Relaxed surfaces of ErMnSi (Pnma)

Miller indices refer to the conventional cell with roughly a = 6.9 Å, b = 4.1 Å, c = 7.6 Å. A slab's termination, or an adsorbate's site, needn't be the most stable one. Unless it was free, the lattice is the bulk crystal's, which may come from another functional.

A (101) slab with O added as an adsorbate (16 Er, 16 Mn, 1 O and 16 Si atoms, net moment 0.9 μB), relaxed in RPBE with the first 28 atoms held:
49
Lattice="8.216 0 0 0 10.4663 0 0 0 23.9127" pbc="T T F"
Er 3.081 9.863 6.52
Er 7.189 9.863 6.52
Er 1.027 4.849 6.589
Er 5.135 4.849 6.589
Si 1.027 7.735 6.586
Si 5.135 7.735 6.586
Mn 3.081 2.621 7.344
Mn 7.189 2.621 7.344
Si 1.027 1.238 7.532
Si 5.135 1.238 7.532
Mn 3.081 7.056 7.703
Mn 7.189 7.056 7.703
Mn 1.027 9.243 8.564
Mn 5.135 9.243 8.564
Si 3.081 4.671 8.651
Si 7.189 4.671 8.651
Mn 1.027 3.255 9.125
Mn 5.135 3.255 9.125
Er 3.081 0.98 9.704
Er 7.189 0.98 9.704
Er 1.027 6.42 9.824
Er 5.135 6.42 9.824
Si 3.081 8.502 9.798
Si 7.189 8.502 9.798
Si 1.027 1.964 11.615
Si 5.135 1.964 11.615
Er 3.081 4.045 11.589
Er 7.189 4.045 11.589
Er 1.027 9.459 11.735
Er 5.135 9.492 11.707
Mn 3.107 7.226 12.301
Mn 7.163 7.226 12.301
Si 1.027 5.857 12.678
Mn 3.078 1.227 12.853
Mn 7.192 1.227 12.853
Si 5.135 5.79 12.851
Mn 1.027 3.391 13.673
Mn 5.135 3.388 13.719
Si 3.092 9.258 13.87
Si 7.178 9.258 13.87
Mn 5.135 7.861 14.121
Mn 1.027 7.869 14.246
Si 3.069 2.729 14.836
Si 7.201 2.729 14.836
Er 1.027 0.62 14.908
Er 5.135 0.614 14.912
Er 2.844 5.636 14.987
Er 7.426 5.636 14.987
O 1.027 6.484 15.744

A (101) slab (16 Er, 16 Mn and 16 Si atoms), relaxed in RPBE with the first 28 atoms held:
48
Lattice="8.216 0 0 0 10.4663 0 0 0 23.9127" pbc="T T F"
Er 3.081 9.863 6.52
Er 7.189 9.863 6.52
Er 1.027 4.849 6.589
Er 5.135 4.849 6.589
Si 1.027 7.735 6.586
Si 5.135 7.735 6.586
Mn 3.081 2.621 7.344
Mn 7.189 2.621 7.344
Si 1.027 1.238 7.532
Si 5.135 1.238 7.532
Mn 3.081 7.056 7.703
Mn 7.189 7.056 7.703
Mn 1.027 9.243 8.564
Mn 5.135 9.243 8.564
Si 3.081 4.671 8.651
Si 7.189 4.671 8.651
Mn 1.027 3.255 9.125
Mn 5.135 3.255 9.125
Er 3.081 0.98 9.704
Er 7.189 0.98 9.704
Er 1.027 6.42 9.824
Er 5.135 6.42 9.824
Si 3.081 8.502 9.798
Si 7.189 8.502 9.798
Si 1.027 1.964 11.615
Si 5.135 1.964 11.615
Er 3.081 4.045 11.589
Er 7.189 4.045 11.589
Er 1.027 9.485 11.713
Er 5.135 9.486 11.709
Mn 3.083 7.208 12.277
Mn 7.187 7.208 12.277
Mn 3.081 1.222 12.846
Mn 7.189 1.222 12.846
Si 1.027 5.796 12.758
Si 5.135 5.792 12.761
Mn 1.027 3.415 13.708
Mn 5.135 3.413 13.709
Si 3.081 9.222 13.881
Si 7.189 9.222 13.881
Mn 1.027 7.84 14.072
Mn 5.135 7.841 14.068
Si 3.081 2.731 14.823
Si 7.189 2.731 14.823
Er 3.078 5.618 14.817
Er 7.192 5.618 14.817
Er 1.027 0.604 14.885
Er 5.135 0.603 14.888
